Relaxed surfaces of NbMoO4 (I41md)

Miller indices refer to the conventional cell with roughly a = 6.9 Å, c = 5.8 Å. A slab's termination, or an adsorbate's site, needn't be the most stable one. Unless it was free, the lattice is the bulk crystal's, which may come from another functional.

A (100) slab (12 Mo, 12 Nb and 48 O atoms), relaxed in RPBE:
72
Lattice="9.0889 0 0 -1.5882 8.95 0 0 0 24.8086" pbc="T T F"
O 0.109 0.13 7.492
O 3.859 4.605 7.492
O 1.922 2.292 7.598
O 5.672 6.767 7.598
Nb 2.948 3.517 8.624
Nb 6.698 7.992 8.624
O 6.52 0.257 8.696
O 4.452 1.99 8.696
O 1.181 4.732 8.696
O -0.887 6.465 8.696
Mo 1.053 1.257 8.949
Mo 6.521 2.359 8.949
O 8.522 2.378 8.884
O 6.191 4.332 8.884
Mo 4.803 5.732 8.949
Mo 1.182 6.834 8.949
O 3.183 6.854 8.884
O 0.852 8.807 8.884
Nb 8.243 4.414 9.118
Nb 2.905 8.889 9.118
O 3.687 4.399 10.272
O 7.437 8.874 10.272
O 1.836 2.19 10.416
O 5.586 6.665 10.416
O 6.441 2.263 10.839
O 1.102 6.738 10.839
O 4.549 0.006 10.991
O -0.789 4.481 10.991
O 2 0.174 12.404
Mo 5.601 1.26 12.404
O -0.177 2 12.404
Mo 1.969 2.349 12.404
O 3.995 2.37 12.404
Nb 7.259 3.239 12.404
O 1.635 4.348 12.404
Nb 3.674 4.384 12.404
O 5.751 4.649 12.404
Mo 0.262 5.735 12.404
O 3.573 6.475 12.404
Mo 5.719 6.824 12.404
O 7.746 6.845 12.404
Nb 1.92 7.714 12.404
O 5.386 8.823 12.404
Nb 7.425 8.859 12.404
O 4.549 0.006 13.818
O -0.789 4.481 13.818
O 6.441 2.263 13.97
O 1.102 6.738 13.97
O 1.836 2.19 14.392
O 5.586 6.665 14.392
O 3.687 4.399 14.536
O 7.437 8.874 14.536
Nb 8.243 4.414 15.69
Nb 2.905 8.889 15.69
Mo 1.053 1.257 15.86
Mo 6.521 2.359 15.86
O 8.522 2.378 15.925
O 6.191 4.332 15.924
Mo 4.803 5.732 15.86
Mo 1.182 6.834 15.86
O 3.183 6.854 15.925
O 0.852 8.807 15.924
O 6.52 0.257 16.113
O 4.452 1.99 16.113
O 1.181 4.732 16.113
O -0.887 6.465 16.113
Nb 2.948 3.517 16.185
Nb 6.698 7.992 16.185
O 1.922 2.292 17.211
O 5.672 6.767 17.211
O 0.109 0.13 17.317
O 3.859 4.605 17.317

A (100) slab with H added as an adsorbate (1 H, 12 Mo, 12 Nb and 48 O atoms), relaxed in RPBE with the first 48 atoms held:
73
Lattice="9.0889 0 0 -1.5882 8.95 0 0 0 24.8086" pbc="T T F"
O 0.109 0.13 6.242
O 3.859 4.605 6.242
O 1.922 2.292 6.348
O 5.672 6.767 6.348
O 6.52 0.257 7.446
O 4.452 1.99 7.446
Nb 2.948 3.517 7.374
O 1.181 4.732 7.446
O -0.887 6.465 7.446
Nb 6.698 7.992 7.374
O 8.522 2.378 7.634
O 6.191 4.332 7.634
O 3.183 6.854 7.634
O 0.852 8.807 7.634
Mo 1.053 1.257 7.699
Mo 6.521 2.359 7.699
Mo 4.803 5.732 7.699
Mo 1.182 6.834 7.699
Nb 8.243 4.414 7.868
Nb 2.905 8.889 7.868
O 3.687 4.399 9.022
O 7.437 8.874 9.022
O 1.836 2.19 9.166
O 5.586 6.665 9.166
O 6.441 2.263 9.589
O 1.102 6.738 9.589
O 4.549 0.006 9.741
O -0.789 4.481 9.741
O 2 0.174 11.154
Mo 5.601 1.26 11.154
O -0.177 2 11.154
Mo 1.969 2.349 11.154
O 3.995 2.37 11.154
Nb 7.259 3.239 11.154
O 1.635 4.348 11.154
Nb 3.674 4.384 11.154
O 5.751 4.649 11.154
Mo 0.262 5.735 11.154
O 3.573 6.475 11.154
Mo 5.719 6.824 11.154
O 7.746 6.845 11.154
Nb 1.92 7.714 11.154
O 5.386 8.823 11.154
Nb 7.425 8.859 11.154
O 4.549 0.006 12.568
O -0.789 4.481 12.568
O 6.441 2.263 12.72
O 1.102 6.738 12.72
O 5.653 6.739 13.137
O 1.82 2.175 13.198
O 7.44 8.887 13.22
O 3.721 4.447 13.276
Nb 8.257 4.401 14.432
Nb 2.885 8.908 14.431
Mo 6.509 2.352 14.609
Mo 1.175 6.829 14.609
Mo 1.013 1.218 14.743
O 8.504 2.384 14.733
Mo 4.838 5.772 14.722
Nb 6.509 7.755 14.676
O 0.856 8.795 14.732
O 6.245 4.362 14.753
O -0.911 6.425 14.83
O 3.208 6.925 14.77
O 6.473 0.223 14.869
O 4.455 2.018 14.881
Nb 2.998 3.588 14.92
O 1.197 4.747 14.878
O 0.062 0.081 15.836
O 1.933 2.313 15.938
O 3.826 4.599 16.18
O 5.747 6.731 16.362
H 5.17 7.082 17.057

A (100) slab (12 Mo, 12 Nb and 48 O atoms), relaxed in RPBE with the first 48 atoms held:
72
Lattice="9.0889 0 0 -1.5882 8.95 0 0 0 24.8086" pbc="T T F"
O 0.109 0.13 6.242
O 3.859 4.605 6.242
O 1.922 2.292 6.348
O 5.672 6.767 6.348
O 6.52 0.257 7.446
O 4.452 1.99 7.446
Nb 2.948 3.517 7.374
O 1.181 4.732 7.446
O -0.887 6.465 7.446
Nb 6.698 7.992 7.374
O 8.522 2.378 7.634
O 6.191 4.332 7.634
O 3.183 6.854 7.634
O 0.852 8.807 7.634
Mo 1.053 1.257 7.699
Mo 6.521 2.359 7.699
Mo 4.803 5.732 7.699
Mo 1.182 6.834 7.699
Nb 8.243 4.414 7.868
Nb 2.905 8.889 7.868
O 3.687 4.399 9.022
O 7.437 8.874 9.022
O 1.836 2.19 9.166
O 5.586 6.665 9.166
O 6.441 2.263 9.589
O 1.102 6.738 9.589
O 4.549 0.006 9.741
O -0.789 4.481 9.741
O 2 0.174 11.154
Mo 5.601 1.26 11.154
O -0.177 2 11.154
Mo 1.969 2.349 11.154
O 3.995 2.37 11.154
Nb 7.259 3.239 11.154
O 1.635 4.348 11.154
Nb 3.674 4.384 11.154
O 5.751 4.649 11.154
Mo 0.262 5.735 11.154
O 3.573 6.475 11.154
Mo 5.719 6.824 11.154
O 7.746 6.845 11.154
Nb 1.92 7.714 11.154
O 5.386 8.823 11.154
Nb 7.425 8.859 11.154
O 4.549 0.006 12.568
O -0.789 4.481 12.568
O 6.441 2.263 12.72
O 1.102 6.738 12.72
O 5.663 6.758 13.145
O 1.823 2.176 13.169
O 7.491 8.939 13.187
O 3.693 4.407 13.278
Nb 8.237 4.412 14.438
Nb 2.904 8.88 14.438
Mo 6.508 2.354 14.602
Mo 1.18 6.821 14.602
Mo 0.997 1.192 14.691
O 8.51 2.397 14.698
O 6.177 4.339 14.693
Mo 4.837 5.772 14.722
O 3.192 6.84 14.697
Nb 6.49 7.742 14.722
O 0.872 8.8 14.698
O 6.496 0.25 14.82
O -0.89 6.442 14.817
O 4.458 1.985 14.866
Nb 2.986 3.56 14.922
O 1.174 4.739 14.868
O 0.064 0.077 15.825
O 1.913 2.283 15.905
O 3.828 4.563 16.171
O 5.683 6.779 16.192
